Relaxed structures from a DFT study of an interstitial O2 molecule in amorphous InGaZnO4 of low density (5.53 g/cm³)

They can include metastable forms and reference structures, such as a clean host or a free molecule. Learned potentials proposed many of the starting structures, and made any amorphous part.

A periodic cell (Ga24In24O98Zn24, net moment 2 μB), relaxed in r2SCAN:
170
Lattice="13.1425 0 0 0 13.1425 0 0 0 13.1425" pbc="T T T"
O 3.698 0.041 0.108
Zn 5.324 4.377 0.06
Zn 9.965 7.082 0.165
Zn 7.454 2.085 0.27
O 5.335 10.691 0.289
O 11.284 1.009 0.415
O 11.824 7.395 0.402
O 3.532 5.087 0.583
O 11.262 4.211 0.79
Ga 6.522 12.062 0.821
Ga 8.34 9.526 0.913
O 6.937 8.319 1.177
In 11.735 9.788 1.174
O 8.026 11.221 1.232
Zn 2.355 3.572 1.281
In 12.761 5.611 1.27
O 4.015 7.836 1.256
Ga 2.148 8.361 1.304
O 2.796 10.137 1.342
O 0.939 13.046 1.336
O 6.144 5.419 1.452
Ga 5.265 9.217 1.467
Ga 12.314 0.317 1.737
O 9.027 6.216 1.741
In 9.406 4.128 1.798
O 9.904 9.05 1.772
Zn 3.933 0.597 1.939
Ga 4.452 6.133 1.947
O 7.95 2.527 2.095
O 3.664 2.444 2.246
Ga 7.209 6.745 2.216
O 0.383 9.359 2.216
O 11.831 11.691 2.2
O 5.913 13.126 2.26
In 1.551 11.351 2.409
O 0.942 4.243 2.486
O 9.331 0.051 2.557
O 1.463 6.995 2.578
O 11.901 6.724 3.034
O 12.268 1.58 3.102
O 5.658 9.902 3.136
O 8.998 12.243 3.231
In 10.005 7.707 3.309
O 3.605 5.148 3.364
O 5.438 6.964 3.409
O 3.342 12.455 3.382
Ga 0.119 7.971 3.468
In 6.935 1.578 3.559
O 10.219 3.969 3.721
Ga 3.912 3.335 3.791
O 7.963 7.481 3.791
Ga 1.618 5.418 3.87
In 5.316 11.769 3.888
In 10.51 1.949 4.197
O 11.107 9.455 4.219
In 0.258 2.879 4.262
In 11.912 11.355 4.346
O 0.809 11.709 4.271
O 5.556 2.965 4.499
Zn 11.398 5.334 4.518
Zn 6.258 8.576 4.46
O 2.33 3.364 4.802
Ga 4.177 6.518 4.785
O 0.055 4.86 4.902
O 6.159 0.249 4.953
O 8.626 1.558 5.018
O 10.908 13.067 4.987
O 2.386 6.451 5.204
In 2.33 12.868 5.202
O 10.324 6.827 5.306
O 0.239 8.214 5.266
Zn 8.381 6.607 5.556
O 4.562 8.201 5.577
O 0.941 1.231 5.822
O 5.308 10.884 5.799
O 11.721 2.483 5.868
Zn 9.169 12.911 5.919
O 3.63 1.291 6.046
Zn 6.1 4.168 6.022
In 11.472 8.503 6.02
O 8.024 11.451 6.002
O 4.972 5.609 6.188
Ga 5.441 1.352 6.253
O 7.979 4.882 6.332
O 7.32 8.12 6.277
Ga 2.283 2.466 6.441
Zn 8.439 2.865 6.411
Zn 1.495 7.413 6.567
In 3.734 9.798 6.599
In 12.166 0.465 6.699
O 12.351 11.402 6.67
O 2.666 11.571 6.712
Zn 8.131 9.73 6.945
Ga 6.464 11.767 6.919
O 6.562 2.578 7.032
In 5.701 7.235 7.27
O 9.978 9.402 7.312
Zn 0.957 10.87 7.394
O 1.936 9.123 7.534
O 5.601 0.067 7.647
Zn 11.629 3.305 7.605
O 10.12 13.023 7.686
O 9.58 3.154 7.979
O 2.172 3.267 8.008
O 11.969 7.97 7.969
Zn 10.854 11.177 8.032
O 4.65 8.717 8.29
In 8.228 4.974 8.432
O 1.472 6.694 8.437
O 6.989 10.671 8.352
O 12.202 1.473 8.563
O 12.445 4.657 8.603
Ga 10.252 8.085 8.654
Zn 1.262 4.8 8.768
O 6.614 6.258 8.837
O 9.846 6.263 8.827
In 9.64 1.37 9.1
O 1.087 11.837 9.07
Ga 0.088 7.62 9.208
Ga 5.911 0.855 9.27
O 5.005 2.5 9.543
In 2.789 8.622 9.488
O 7.67 0.744 9.708
Zn 3.054 2.715 9.674
In 5.723 9.907 9.718
O 11.423 10.595 9.743
Ga 11.297 5.433 9.781
In 2.922 12.286 9.914
O 9.354 8.856 10.012
Ga 0.081 1.181 10.053
O 7.699 3.925 10.196
O 3.805 10.38 10.217
O 1.976 1.146 10.295
O 0.832 8.924 10.29
Zn 5.498 6.703 10.416
O 4.828 13.033 10.431
O 12.166 6.879 10.519
O 2.188 4.319 10.55
O 3.637 7.17 10.635
Ga 5.951 3.567 10.677
In 0.141 10.94 10.736
O 10.453 4.313 10.915
O 6.465 8.389 10.895
O 9.987 1.306 11.121
O 12.745 2.668 11.119
Ga 8.194 8.01 11.188
Ga 10.295 10.115 11.185
O 12.841 13.008 11.34
O 5.289 5.087 11.389
Zn 8.314 13.092 11.361
Ga 8.759 4.624 11.537
O 9.598 11.725 11.702
Ga 1.002 3.604 11.793
O 1.986 11.622 11.795
O 8.677 6.401 11.921
In 2.644 6.075 12.047
Zn 11.016 12.965 12.037
Zn 5.059 0.831 12.138
Zn 12.965 7.927 12.053
O 11.958 9.949 12.251
O 5.826 2.655 12.373
In 11.006 2.786 12.372
O 9.139 8.998 12.459
In 1.631 0.439 12.571
O 6.948 0.258 12.733
O 0.776 5.171 12.707
O 1.607 7.797 12.814
O 8.81 3.442 12.938
Zn 3.513 11.119 12.879
O 1.818 2.456 12.955

A periodic cell (Ga24In24O98Zn24, net moment 2 μB), relaxed in HSE06:
170
Lattice="13.1425 0 0 0 13.1425 0 0 0 13.1425" pbc="T T T"
Zn 5.329 4.404 0.036
O 3.684 0.046 0.127
Zn 9.957 7.06 0.149
Zn 7.449 2.089 0.278
O 5.322 10.695 0.324
O 11.294 1.013 0.405
O 11.815 7.283 0.357
O 3.541 5.111 0.565
O 11.257 4.148 0.801
Ga 6.518 12.06 0.84
Ga 8.356 9.523 0.905
In 12.724 5.568 1.231
O 6.961 8.319 1.186
In 11.696 9.92 1.19
O 8.022 11.21 1.198
Zn 2.349 3.594 1.256
O 4.054 7.849 1.25
Ga 2.198 8.339 1.292
O 0.904 13.009 1.327
O 6.15 5.427 1.448
O 2.749 10.125 1.37
Ga 5.305 9.217 1.484
O 9.034 6.193 1.73
Ga 12.306 0.357 1.754
In 9.407 4.11 1.797
O 9.928 9.058 1.76
Ga 4.468 6.141 1.942
Zn 3.931 0.604 1.96
O 7.952 2.525 2.103
O 3.634 2.451 2.239
Ga 7.233 6.734 2.203
O 0.28 9.432 2.243
O 11.756 11.764 2.236
O 5.906 13.123 2.274
In 1.523 11.343 2.427
O 0.944 4.309 2.456
O 1.51 7.095 2.612
O 9.242 13.108 2.608
O 11.908 6.751 3.015
O 12.274 1.622 3.115
O 5.682 9.922 3.144
O 3.594 5.167 3.347
In 10.02 7.734 3.304
O 8.998 12.156 3.283
O 5.443 6.963 3.409
Ga 0.108 8.011 3.444
O 3.335 12.446 3.391
In 6.939 1.6 3.572
O 10.224 3.969 3.712
Ga 3.904 3.355 3.766
Ga 1.613 5.468 3.839
O 7.986 7.469 3.77
In 5.308 11.778 3.902
In 10.529 1.976 4.238
In 0.272 2.902 4.273
O 11.034 9.503 4.273
O 0.776 11.75 4.261
O 5.557 2.998 4.448
Zn 6.268 8.567 4.446
In 11.895 11.37 4.366
Zn 11.405 5.352 4.484
O 2.334 3.346 4.788
Ga 4.171 6.534 4.779
O 6.156 0.267 4.94
O 0.066 4.878 4.867
O 8.639 1.576 5.022
O 10.916 13.092 5.006
O 2.385 6.455 5.199
O 0.209 8.23 5.248
In 2.317 12.871 5.193
O 10.33 6.838 5.285
Zn 8.392 6.603 5.539
O 4.566 8.214 5.563
O 0.953 1.235 5.817
O 5.298 10.905 5.81
O 11.75 2.5 5.88
Zn 9.179 12.931 5.948
O 3.636 1.275 6.048
Zn 6.093 4.173 5.986
In 11.457 8.499 6.02
O 8.029 11.47 6.035
O 4.979 5.625 6.169
Ga 5.439 1.327 6.268
O 7.976 4.888 6.346
O 7.326 8.12 6.258
Ga 2.299 2.459 6.429
Zn 8.421 2.873 6.426
Zn 1.475 7.423 6.549
In 3.739 9.79 6.594
In 12.184 0.476 6.699
O 12.362 11.436 6.687
O 2.654 11.54 6.651
Zn 8.147 9.729 6.936
Ga 6.465 11.747 6.94
O 6.538 2.584 7.001
In 5.714 7.235 7.245
O 9.985 9.397 7.331
Zn 0.972 10.873 7.4
O 1.951 9.116 7.528
Zn 11.626 3.272 7.65
O 5.624 0.06 7.66
O 10.128 13.038 7.715
O 9.569 3.131 7.995
O 2.201 3.275 7.985
O 11.974 7.975 7.963
Zn 10.875 11.185 8.048
O 4.648 8.685 8.272
In 8.226 4.993 8.434
O 1.458 6.695 8.426
O 6.974 10.64 8.356
O 12.263 1.46 8.548
O 12.444 4.649 8.619
Ga 10.268 8.082 8.664
Zn 1.267 4.796 8.752
O 6.614 6.266 8.813
O 9.851 6.26 8.825
In 9.588 1.358 9.111
O 1.121 11.812 9.09
Ga 0.089 7.623 9.205
Ga 5.899 0.83 9.293
In 2.787 8.608 9.47
O 5.018 2.481 9.553
O 7.654 0.719 9.734
Zn 3.058 2.708 9.656
In 5.712 9.862 9.698
Ga 11.302 5.435 9.786
O 11.441 10.587 9.761
O 9.374 8.844 10.025
In 2.926 12.27 9.956
Ga 0.099 1.166 10.054
O 7.707 3.932 10.184
O 3.807 10.366 10.158
O 1.986 1.135 10.302
O 0.842 8.918 10.288
Zn 5.487 6.696 10.395
O 2.186 4.303 10.544
O 12.162 6.89 10.504
O 4.815 13.028 10.452
O 3.618 7.157 10.624
Ga 5.967 3.552 10.674
In 0.156 10.925 10.738
O 10.465 4.322 10.932
O 6.471 8.38 10.884
O 9.985 1.3 11.111
O 12.744 2.644 11.12
Ga 8.197 8.005 11.184
Ga 10.307 10.105 11.191
O 12.858 12.988 11.333
O 5.305 5.075 11.361
Zn 8.312 13.065 11.388
Ga 8.765 4.616 11.533
O 9.619 11.714 11.705
Ga 1.005 3.579 11.778
O 1.994 11.614 11.814
O 8.662 6.391 11.901
In 2.628 6.064 12.031
Zn 11.031 12.971 12.024
Zn 12.956 7.92 12.075
Zn 5.056 0.83 12.157
O 11.959 9.941 12.278
O 5.83 2.66 12.373
In 11.003 2.772 12.36
O 9.141 8.982 12.457
In 1.623 0.426 12.585
O 0.79 5.138 12.701
O 6.942 0.254 12.751
O 1.612 7.775 12.823
O 8.806 3.44 12.934
Zn 3.498 11.131 12.945
O 1.797 2.436 12.959

A periodic cell (Ga24In24O98Zn24, charge -1, net moment 1 μB), relaxed in r2SCAN:
170
Lattice="13.1425 0 0 0 13.1425 0 0 0 13.1425" pbc="T T T"
O 3.687 0.116 0.081
Zn 5.389 4.38 0.074
Zn 10.07 7.201 0.243
Zn 7.625 2.084 0.271
O 11.302 1.149 0.355
O 11.963 7.509 0.386
O 3.599 5.104 0.583
O 11.366 4.328 0.73
O 5.174 10.845 0.67
Ga 6.635 12.073 0.853
Ga 8.436 9.675 1.015
Ga 2.312 8.296 1.073
In 11.775 9.843 1.095
O 4.146 7.873 1.178
O 7.047 8.388 1.194
O 2.503 10.118 1.211
Zn 2.336 3.647 1.276
In 12.875 5.72 1.282
O 0.877 13.029 1.273
O 6.228 5.46 1.431
Ga 5.387 9.222 1.554
Ga 12.268 0.358 1.667
O 7.98 11.243 1.697
In 9.551 4.164 1.79
O 9.129 6.243 1.76
O 9.997 9.012 1.76
Zn 3.945 0.615 1.92
Ga 4.519 6.155 1.924
O 11.596 11.797 2.036
O 8.228 2.397 2.126
Ga 7.322 6.771 2.174
O 5.914 0.069 2.253
O 3.59 2.448 2.256
O 1.417 7.197 2.293
In 1.496 11.381 2.429
O 0.945 4.313 2.545
O 0.022 9.672 2.646
O 12.204 1.623 3.028
O 11.967 6.755 3.086
O 3.632 5.171 3.333
O 5.628 9.848 3.252
O 3.327 12.421 3.32
O 5.446 7 3.382
In 10.057 7.77 3.384
In 6.965 1.569 3.508
Ga 0.217 8.004 3.452
O 10.305 3.99 3.724
Ga 3.97 3.365 3.752
O 8.001 7.461 3.788
In 5.349 11.779 3.83
In 10.424 1.919 4.098
Ga 1.644 5.196 4.064
In 11.831 11.3 4.117
O 0.651 12.014 4.177
In 0.157 2.806 4.305
O 5.638 3.029 4.389
O 10.743 9.58 4.415
Zn 6.301 8.536 4.495
Zn 11.441 5.375 4.554
Ga 4.149 6.562 4.714
O 2.372 3.465 4.795
O 10.839 13.015 4.842
O 6.137 0.273 4.93
O 8.594 1.535 4.994
O 0.041 4.751 5.045
O 2.308 6.597 5.023
In 2.312 12.924 5.123
O 0.198 8.285 5.26
O 10.361 6.845 5.355
Zn 8.413 6.586 5.553
O 4.523 8.204 5.575
O 0.943 1.317 5.775
O 11.625 2.388 5.826
O 5.206 10.983 5.768
O 7.948 11.43 5.821
Zn 9.147 12.837 5.8
O 3.633 1.346 5.953
Zn 6.097 4.21 5.974
O 4.883 5.596 6.112
In 11.454 8.599 6.062
Ga 5.438 1.352 6.239
O 7.988 4.859 6.292
O 7.295 8.065 6.26
Ga 2.295 2.511 6.412
Zn 8.422 2.847 6.382
Zn 1.477 7.467 6.52
In 12.102 0.399 6.603
In 3.721 9.83 6.586
O 2.562 11.551 6.56
O 12.316 11.385 6.664
Zn 8.108 9.732 6.811
Ga 6.446 11.79 6.838
O 6.533 2.607 6.986
In 5.626 7.217 7.239
O 9.91 9.429 7.368
Zn 0.926 10.887 7.377
O 1.94 9.142 7.545
O 5.596 0.087 7.641
Zn 11.61 3.251 7.553
O 10.068 13.028 7.599
O 9.552 3.154 7.958
O 2.2 3.286 7.986
O 11.943 8.053 8.004
Zn 10.809 11.193 8.011
O 6.992 10.652 8.184
O 1.427 6.66 8.31
O 4.674 8.768 8.255
In 8.237 4.955 8.407
O 12.22 1.439 8.483
O 12.41 4.634 8.518
Zn 1.225 4.792 8.715
O 6.504 6.077 8.698
Ga 10.216 8.118 8.68
O 9.829 6.295 8.819
O 1.168 11.85 9.045
In 9.644 1.352 9.064
Ga 0.136 7.644 9.147
Ga 5.92 0.908 9.252
O 5.048 2.578 9.514
In 2.843 8.721 9.508
O 7.675 0.816 9.701
Zn 3.095 2.74 9.653
Ga 11.319 5.459 9.715
In 5.835 9.923 9.688
O 11.415 10.766 9.749
In 2.973 12.325 9.94
Ga 0.102 1.237 9.989
O 9.46 8.876 10.121
O 0.842 8.969 10.227
O 3.893 10.434 10.195
O 1.992 1.194 10.261
O 7.708 4.058 10.26
Zn 5.534 6.643 10.314
O 4.821 0.027 10.447
O 3.669 7.121 10.442
O 2.191 4.332 10.506
O 12.291 6.822 10.475
Ga 5.977 3.603 10.695
O 6.552 8.253 10.711
In 0.168 11.005 10.696
O 10.461 4.401 10.892
O 12.771 2.755 11.023
O 7.031 11.221 10.998
O 10.052 1.394 11.052
Ga 10.344 10.211 11.205
Ga 8.228 8.114 11.304
Zn 8.229 12.951 11.281
O 12.881 13.085 11.303
O 5.186 5.088 11.39
Ga 8.801 4.747 11.576
Ga 1.011 3.645 11.781
O 2.01 11.663 11.776
O 9.676 11.801 11.819
In 2.796 5.993 11.916
O 8.758 6.506 12.018
Zn 13.08 7.923 11.977
Zn 11.045 13.087 11.99
Zn 5.142 0.857 12.189
O 12.035 9.983 12.195
O 6.964 10.672 12.208
In 11.046 2.885 12.306
O 5.933 2.69 12.393
In 1.621 0.485 12.545
O 9.183 9.133 12.535
O 1.794 7.789 12.565
O 0.904 5.19 12.746
O 7.032 0.307 12.804
O 1.792 2.496 12.964
O 8.869 3.534 12.958
Zn 3.476 11.192 12.96

A periodic cell (Ga24In24O98Zn24, charge -1, net moment 1 μB), relaxed in HSE06:
170
Lattice="13.1425 0 0 0 13.1425 0 0 0 13.1425" pbc="T T T"
O 3.676 0.126 0.102
Zn 5.388 4.41 0.052
Zn 10.066 7.184 0.235
O 11.304 1.149 0.349
Zn 7.613 2.086 0.273
O 11.956 7.48 0.381
O 3.601 5.133 0.564
O 11.364 4.31 0.737
O 5.187 10.853 0.685
Ga 6.623 12.083 0.9
Ga 8.435 9.676 1.006
Ga 2.305 8.308 1.093
In 11.756 9.864 1.102
O 4.14 7.899 1.201
O 7.045 8.402 1.207
O 2.499 10.128 1.246
Zn 2.341 3.657 1.262
In 12.866 5.708 1.269
O 0.858 13.02 1.27
O 6.219 5.484 1.422
Ga 5.389 9.237 1.575
Ga 12.255 0.367 1.67
O 9.124 6.223 1.744
O 8.01 11.257 1.665
In 9.549 4.149 1.782
O 9.995 9.02 1.76
Zn 3.938 0.624 1.942
Ga 4.52 6.174 1.918
O 11.588 11.806 2.05
O 8.191 2.417 2.125
O 3.595 2.463 2.246
Ga 7.333 6.772 2.154
O 5.908 0.072 2.285
O 1.415 7.213 2.309
In 1.471 11.386 2.434
O 0.95 4.33 2.525
O 0.013 9.671 2.617
O 12.2 1.621 3.043
O 11.952 6.763 3.07
O 3.636 5.184 3.317
O 5.656 9.885 3.26
O 3.312 12.43 3.338
O 5.437 7.014 3.382
In 10.057 7.782 3.376
Ga 0.197 8.012 3.439
In 6.966 1.581 3.522
Ga 3.976 3.384 3.731
O 10.3 3.973 3.709
O 8.012 7.448 3.768
In 5.323 11.796 3.861
Ga 1.644 5.194 4.049
In 10.438 1.925 4.132
In 11.811 11.318 4.12
O 0.633 12.006 4.173
In 0.162 2.799 4.307
O 5.638 3.043 4.364
O 10.769 9.58 4.415
Zn 11.438 5.371 4.52
Zn 6.298 8.535 4.481
Ga 4.144 6.573 4.708
O 2.382 3.463 4.777
O 6.141 0.283 4.932
O 10.838 13.019 4.863
O 8.602 1.548 4.993
O 0.038 4.738 5.01
O 2.31 6.579 5.024
In 2.289 12.919 5.125
O 0.182 8.269 5.249
O 10.359 6.846 5.333
Zn 8.414 6.581 5.535
O 4.518 8.214 5.567
O 0.954 1.328 5.754
O 11.639 2.384 5.838
O 5.191 11.002 5.789
Zn 9.146 12.853 5.825
O 7.954 11.44 5.856
O 3.631 1.326 5.966
Zn 6.093 4.211 5.956
O 4.896 5.613 6.094
In 11.448 8.573 6.053
O 7.297 8.067 6.24
Ga 5.433 1.333 6.252
O 7.987 4.863 6.304
Ga 2.31 2.513 6.395
Zn 8.405 2.85 6.394
Zn 1.473 7.464 6.51
O 2.549 11.518 6.513
In 12.101 0.406 6.618
In 3.724 9.821 6.588
O 12.329 11.423 6.692
Zn 8.121 9.726 6.819
Ga 6.446 11.773 6.859
O 6.513 2.61 6.968
In 5.639 7.218 7.216
O 9.924 9.419 7.369
Zn 0.939 10.889 7.392
O 1.952 9.132 7.543
Zn 11.606 3.221 7.593
O 10.069 13.045 7.63
O 5.623 0.084 7.655
O 9.538 3.138 7.971
O 2.224 3.297 7.963
O 11.951 8.053 7.993
Zn 10.831 11.198 8.025
O 4.67 8.734 8.243
O 6.976 10.617 8.186
O 1.419 6.661 8.307
In 8.237 4.973 8.407
O 12.278 1.435 8.471
O 12.41 4.628 8.528
Zn 1.229 4.79 8.702
O 6.506 6.085 8.677
Ga 10.235 8.118 8.684
O 9.835 6.295 8.812
In 9.595 1.351 9.08
Ga 0.139 7.652 9.143
O 1.195 11.831 9.067
Ga 5.908 0.897 9.271
O 5.058 2.568 9.525
In 2.842 8.711 9.494
Zn 3.095 2.744 9.639
O 7.659 0.802 9.735
Ga 11.324 5.464 9.715
In 5.822 9.885 9.674
O 11.44 10.741 9.758
Ga 0.115 1.233 9.998
In 2.975 12.317 9.972
O 9.481 8.865 10.127
O 3.89 10.428 10.131
O 7.721 4.065 10.249
O 0.854 8.967 10.225
O 2 1.192 10.265
Zn 5.523 6.64 10.296
O 4.805 0.031 10.462
O 2.193 4.336 10.506
O 12.284 6.84 10.462
O 3.657 7.134 10.466
Ga 5.996 3.595 10.693
O 6.567 8.24 10.69
In 0.181 10.998 10.702
O 10.482 4.418 10.91
O 10.085 1.417 11.031
O 12.782 2.744 11.036
O 6.997 11.183 10.998
Ga 10.359 10.203 11.207
Ga 8.237 8.108 11.295
Zn 8.189 12.898 11.3
O 12.893 13.073 11.3
O 5.211 5.081 11.367
Ga 8.813 4.738 11.573
Ga 1.024 3.637 11.775
O 2.02 11.665 11.793
O 9.684 11.799 11.781
In 2.768 6.01 11.921
O 8.756 6.499 12.004
Zn 13.072 7.918 11.984
Zn 11.043 13.101 11.97
Zn 5.132 0.861 12.203
O 12.036 9.988 12.214
O 6.957 10.629 12.179
In 11.058 2.886 12.303
O 5.936 2.697 12.393
O 9.183 9.124 12.533
In 1.616 0.483 12.555
O 1.78 7.79 12.593
O 0.902 5.18 12.741
O 7.013 0.29 12.823
O 1.791 2.488 12.961
O 8.877 3.527 12.952
Zn 3.47 11.213 13.015

A periodic cell (Ga24In24O98Zn24, charge -2), relaxed in r2SCAN:
170
Lattice="13.1425 0 0 0 13.1425 0 0 0 13.1425" pbc="T T T"
O 3.647 0.102 0.07
Zn 7.588 2.037 0.128
Zn 5.273 4.378 0.097
Zn 9.899 7.147 0.227
O 5.332 10.746 0.223
O 11.309 1.036 0.328
O 11.763 7.471 0.395
O 3.476 5.131 0.561
Ga 6.555 12.125 0.718
O 11.278 4.26 0.808
Ga 8.281 9.599 0.897
In 11.677 9.822 1.093
Zn 2.277 3.63 1.234
O 3.886 7.878 1.163
O 2.79 10.191 1.212
O 0.884 13.008 1.164
In 12.743 5.702 1.278
Ga 2.006 8.445 1.266
O 6.863 8.435 1.334
O 7.985 11.282 1.342
Ga 5.1 9.288 1.421
O 6.07 5.475 1.474
Ga 12.288 0.313 1.664
O 9.836 9.011 1.721
In 9.425 4.133 1.811
O 8.952 6.236 1.802
Zn 3.922 0.727 1.868
Ga 4.368 6.215 1.896
O 8.095 2.408 2.012
O 5.92 0.128 2.091
O 3.687 2.571 2.147
O 0.392 9.432 2.117
O 11.73 11.715 2.139
Ga 7.138 6.768 2.275
In 1.63 11.433 2.328
O 0.931 4.289 2.498
O 1.329 7.067 2.572
O 11.833 6.739 3.002
O 12.267 1.533 3.082
O 5.172 9.961 3.135
O 3.56 5.268 3.323
O 5.359 7.147 3.311
In 9.924 7.726 3.328
O 3.391 12.563 3.259
In 6.869 1.699 3.459
Ga 13.09 8.12 3.451
Ga 3.931 3.473 3.698
O 10.266 3.943 3.725
In 5.464 11.877 3.668
Ga 1.646 5.567 3.849
O 7.896 7.364 3.959
O 11.375 9.364 4.016
O 0.834 11.848 4.137
In 10.486 1.876 4.179
In 0.277 2.92 4.206
Zn 6.337 8.768 4.206
O 5.636 3.206 4.263
In 11.939 11.405 4.278
Zn 11.457 5.356 4.487
O 7.437 11.452 4.506
O 7.831 10.028 4.631
O 5.913 0.391 4.802
O 2.405 3.356 4.763
Ga 4.313 6.729 4.807
O 8.526 1.496 4.888
O 0.137 4.92 4.908
O 10.675 12.954 4.91
O 2.522 6.649 5.146
In 2.408 12.948 5.091
O 10.377 6.856 5.27
O 0.242 8.211 5.267
Zn 8.784 12.655 5.436
Zn 8.506 6.458 5.643
O 0.989 1.277 5.699
O 5.046 8.351 5.698
O 11.731 2.448 5.784
Zn 6.074 4.091 5.965
In 11.502 8.591 6.011
O 5.141 5.684 6.058
O 3.607 1.263 6.249
O 7.979 4.732 6.304
O 3.017 11.456 6.32
Ga 5.418 1.123 6.376
Ga 2.28 2.517 6.426
Zn 8.409 2.725 6.37
Zn 1.57 7.528 6.511
O 12.491 11.418 6.468
Zn 8.019 9.805 6.584
In 12.222 0.449 6.685
O 6.503 2.474 6.965
In 4.176 9.867 6.959
O 8.034 7.767 7.13
O 9.954 9.547 7.077
Zn 1.187 10.904 7.121
O 8.482 11.777 7.121
In 5.995 7.119 7.311
O 2.168 9.187 7.373
O 6.211 10.305 7.52
Zn 11.668 3.279 7.551
O 5.59 13.091 7.807
O 10.571 0.069 7.945
O 9.563 3.09 7.918
O 2.238 3.479 7.915
O 11.629 7.808 7.927
Zn 10.55 11.273 7.933
Ga 7.031 11.936 8.184
O 12.726 1.726 8.298
Ga 9.713 8.005 8.275
In 8.192 4.804 8.425
O 1.33 6.844 8.381
O 12.36 4.738 8.514
O 4.694 8.209 8.48
Zn 1.16 4.907 8.701
O 6.396 5.783 8.843
O 1.156 11.928 8.795
O 9.672 6.188 8.889
In 9.566 1.392 9.144
Ga 12.992 7.733 9.102
Ga 5.801 1.05 9.297
In 2.686 8.53 9.357
O 3.804 10.457 9.409
O 7.605 0.661 9.476
O 4.988 2.695 9.517
Zn 3.014 2.857 9.606
O 11.373 10.646 9.586
Ga 11.234 5.524 9.716
In 5.744 9.736 9.658
In 2.962 12.358 9.735
Ga 0.131 1.287 9.941
O 9.33 8.808 9.904
O 7.107 11.237 9.903
O 0.738 9.037 10.083
O 2.018 1.227 10.233
O 7.752 3.826 10.274
Zn 5.318 6.679 10.295
O 4.727 0.096 10.453
O 2.119 4.436 10.494
O 12.222 6.857 10.517
In 0.107 11.044 10.454
Ga 5.959 3.716 10.684
O 3.532 7.317 10.76
O 6.453 8.208 10.829
O 10.5 4.406 10.937
Ga 10.277 10.129 11.025
O 10.043 1.464 11.091
O 12.761 2.713 11.07
Ga 8.204 8.011 11.142
Zn 7.948 12.537 11.085
O 12.845 13.054 11.167
O 5.224 5.154 11.45
Ga 8.802 4.678 11.54
O 2.074 11.643 11.579
O 9.617 11.753 11.581
Ga 1.002 3.652 11.751
Zn 10.951 13.063 11.897
O 8.668 6.439 11.978
Zn 12.839 8.034 11.984
In 2.548 6.159 12.084
O 11.916 9.961 12.142
Zn 5.027 0.947 12.163
In 1.616 0.465 12.424
O 5.868 2.712 12.376
In 11.043 2.861 12.354
O 9.032 9.1 12.401
O 6.954 0.249 12.571
O 0.767 5.161 12.758
O 1.449 7.858 12.791
Zn 3.506 11.245 12.835
O 1.825 2.48 12.893
O 8.843 3.509 12.947
